Relaxed structures: V2WSi6

A uniaxial stress strained V2WSi6 along [001]. Positive strain is tensile. Indices refer to the conventional cell of the ordered crystal (C222). On the hexagonal axes of the simpler crystal in which V and W aren't told apart, [001] is of the type <0001>. The atoms and the rest of the lattice relaxed, so that the only stress is the imposed one.

V2WSi6 (C222), relaxed in PBEsol:
{"group": "C222", "cell": {"a": 4.573, "b": 7.894, "c": 6.364}, "sites": [["Si", "4g", 0, 0.3359, 0], ["Si", "8l", 0.2397, 0.417, 0.3381], ["V", "4k", 0.25, 0.25, 0.6678], ["W", "2a", 0, 0, 0]]}

V2WSi6 (C222), relaxed in r2SCAN+SOC:
{"group": "C222", "cell": {"a": 4.579, "b": 7.905, "c": 6.368}, "sites": [["Si", "4g", 0, 0.3363, 0], ["Si", "8l", 0.239, 0.4173, 0.3381], ["V", "4k", 0.25, 0.25, 0.6678], ["W", "2a", 0, 0, 0]]}

V2WSi6 (C222), relaxed in HSE06:
{"group": "C222", "cell": {"a": 4.574, "b": 7.894, "c": 6.339}, "sites": [["Si", "4g", 0, 0.336, 0], ["Si", "8l", 0.239, 0.4173, 0.3384], ["V", "4k", 0.25, 0.25, 0.6673], ["W", "2a", 0, 0, 0]]}

V2WSi6 (C222), -2% uniaxial strain along [001], relaxed in r2SCAN:
{"group": "C222", "cell": {"a": 4.6, "b": 7.939, "c": 6.24}, "sites": [["Si", "4g", 0, 0.3364, 0], ["Si", "8l", 0.2383, 0.417, 0.3384], ["V", "4k", 0.25, 0.25, 0.668], ["W", "2a", 0, 0, 0]]}

V2WSi6 (C222), -2% uniaxial strain along [001], relaxed in PBEsol:
{"group": "C222", "cell": {"a": 4.593, "b": 7.928, "c": 6.237}, "sites": [["Si", "4g", 0, 0.336, 0], ["Si", "8l", 0.2391, 0.4166, 0.3384], ["V", "4k", 0.25, 0.25, 0.6681], ["W", "2a", 0, 0, 0]]}

V2WSi6 (C222), -2% uniaxial strain along [001], relaxed in r2SCAN+SOC:
{"group": "C222", "cell": {"a": 4.599, "b": 7.939, "c": 6.241}, "sites": [["Si", "4g", 0, 0.3364, 0], ["Si", "8l", 0.2383, 0.417, 0.3384], ["V", "4k", 0.25, 0.25, 0.668], ["W", "2a", 0, 0, 0]]}

V2WSi6 (C222), -2% uniaxial strain along [001], relaxed in HSE06:
{"group": "C222", "cell": {"a": 4.591, "b": 7.925, "c": 6.213}, "sites": [["Si", "4g", 0, 0.3361, 0], ["Si", "8l", 0.2386, 0.4169, 0.3387], ["V", "4k", 0.25, 0.25, 0.6677], ["W", "2a", 0, 0, 0]]}

V2WSi6 (C222), -1% uniaxial strain along [001], relaxed in r2SCAN:
{"group": "C222", "cell": {"a": 4.59, "b": 7.923, "c": 6.304}, "sites": [["Si", "4g", 0, 0.3363, 0], ["Si", "8l", 0.2386, 0.4172, 0.3383], ["V", "4k", 0.25, 0.25, 0.6678], ["W", "2a", 0, 0, 0]]}

V2WSi6 (C222), -1% uniaxial strain along [001], relaxed in PBEsol:
{"group": "C222", "cell": {"a": 4.583, "b": 7.911, "c": 6.301}, "sites": [["Si", "4g", 0, 0.3359, 0], ["Si", "8l", 0.2394, 0.4168, 0.3383], ["V", "4k", 0.25, 0.25, 0.6679], ["W", "2a", 0, 0, 0]]}

V2WSi6 (C222), -1% uniaxial strain along [001], relaxed in r2SCAN+SOC:
{"group": "C222", "cell": {"a": 4.589, "b": 7.922, "c": 6.305}, "sites": [["Si", "4g", 0, 0.3363, 0], ["Si", "8l", 0.2386, 0.4171, 0.3383], ["V", "4k", 0.25, 0.25, 0.6679], ["W", "2a", 0, 0, 0]]}

V2WSi6 (C222), -1% uniaxial strain along [001], relaxed in HSE06:
{"group": "C222", "cell": {"a": 4.582, "b": 7.909, "c": 6.276}, "sites": [["Si", "4g", 0, 0.336, 0], ["Si", "8l", 0.2388, 0.4171, 0.3386], ["V", "4k", 0.25, 0.25, 0.6675], ["W", "2a", 0, 0, 0]]}

V2WSi6 (C222), +1% uniaxial strain along [001], relaxed in r2SCAN:
{"group": "C222", "cell": {"a": 4.57, "b": 7.889, "c": 6.431}, "sites": [["Si", "4g", 0, 0.3361, 0], ["Si", "8l", 0.2393, 0.4174, 0.338], ["V", "4k", 0.25, 0.25, 0.6676], ["W", "2a", 0, 0, 0]]}

V2WSi6 (C222), +1% uniaxial strain along [001], relaxed in PBEsol:
{"group": "C222", "cell": {"a": 4.563, "b": 7.877, "c": 6.428}, "sites": [["Si", "4g", 0, 0.3358, 0], ["Si", "8l", 0.24, 0.4171, 0.338], ["V", "4k", 0.25, 0.25, 0.6677], ["W", "2a", 0, 0, 0]]}

V2WSi6 (C222), +1% uniaxial strain along [001], relaxed in r2SCAN+SOC:
{"group": "C222", "cell": {"a": 4.569, "b": 7.888, "c": 6.432}, "sites": [["Si", "4g", 0, 0.3362, 0], ["Si", "8l", 0.2393, 0.4174, 0.338], ["V", "4k", 0.25, 0.25, 0.6677], ["W", "2a", 0, 0, 0]]}

V2WSi6 (C222), +1% uniaxial strain along [001], relaxed in HSE06:
{"group": "C222", "cell": {"a": 4.565, "b": 7.879, "c": 6.403}, "sites": [["Si", "4g", 0, 0.336, 0], ["Si", "8l", 0.2392, 0.4175, 0.3383], ["V", "4k", 0.25, 0.25, 0.6671], ["W", "2a", 0, 0, 0]]}

V2WSi6 (C222), +2% uniaxial strain along [001], relaxed in r2SCAN:
{"group": "C222", "cell": {"a": 4.561, "b": 7.873, "c": 6.495}, "sites": [["Si", "4g", 0, 0.336, 0], ["Si", "8l", 0.2396, 0.4176, 0.3378], ["V", "4k", 0.25, 0.25, 0.6674], ["W", "2a", 0, 0, 0]]}

V2WSi6 (C222), +2% uniaxial strain along [001], relaxed in PBEsol:
{"group": "C222", "cell": {"a": 4.554, "b": 7.86, "c": 6.492}, "sites": [["Si", "4g", 0, 0.3357, 0], ["Si", "8l", 0.2403, 0.4172, 0.3378], ["V", "4k", 0.25, 0.25, 0.6675], ["W", "2a", 0, 0, 0]]}

V2WSi6 (C222), +2% uniaxial strain along [001], relaxed in r2SCAN+SOC:
{"group": "C222", "cell": {"a": 4.56, "b": 7.872, "c": 6.496}, "sites": [["Si", "4g", 0, 0.3361, 0], ["Si", "8l", 0.2397, 0.4175, 0.3378], ["V", "4k", 0.25, 0.25, 0.6675], ["W", "2a", 0, 0, 0]]}

V2WSi6 (C222), +2% uniaxial strain along [001], relaxed in HSE06:
{"group": "C222", "cell": {"a": 4.556, "b": 7.863, "c": 6.467}, "sites": [["Si", "4g", 0, 0.336, 0], ["Si", "8l", 0.2394, 0.4177, 0.3381], ["V", "4k", 0.25, 0.25, 0.667], ["W", "2a", 0, 0, 0]]}

V2WSi6 (C222), +2% uniaxial strain along [001], other dimensions held, relaxed in r2SCAN:
{"group": "C222", "cell": {"a": 4.58, "b": 7.906, "c": 6.495}, "sites": [["Si", "4g", 0, 0.336, 0], ["Si", "8l", 0.2394, 0.4176, 0.3378], ["V", "4k", 0.25, 0.25, 0.6674], ["W", "2a", 0, 0, 0]]}

V2WSi6 (C222), +2% uniaxial strain along [001], other dimensions held, relaxed in PBEsol:
{"group": "C222", "cell": {"a": 4.573, "b": 7.894, "c": 6.492}, "sites": [["Si", "4g", 0, 0.3357, 0], ["Si", "8l", 0.2402, 0.4172, 0.3377], ["V", "4k", 0.25, 0.25, 0.6675], ["W", "2a", 0, 0, 0]]}

V2WSi6 (C222), +2% uniaxial strain along [001], other dimensions held, relaxed in r2SCAN+SOC:
{"group": "C222", "cell": {"a": 4.579, "b": 7.905, "c": 6.496}, "sites": [["Si", "4g", 0, 0.3361, 0], ["Si", "8l", 0.2395, 0.4176, 0.3378], ["V", "4k", 0.25, 0.25, 0.6675], ["W", "2a", 0, 0, 0]]}

V2WSi6 (C222), +2% uniaxial strain along [001], other dimensions held, relaxed in HSE06:
{"group": "C222", "cell": {"a": 4.573, "b": 7.893, "c": 6.467}, "sites": [["Si", "4g", 0, 0.3359, 0], ["Si", "8l", 0.2393, 0.4178, 0.3381], ["V", "4k", 0.25, 0.25, 0.6669], ["W", "2a", 0, 0, 0]]}
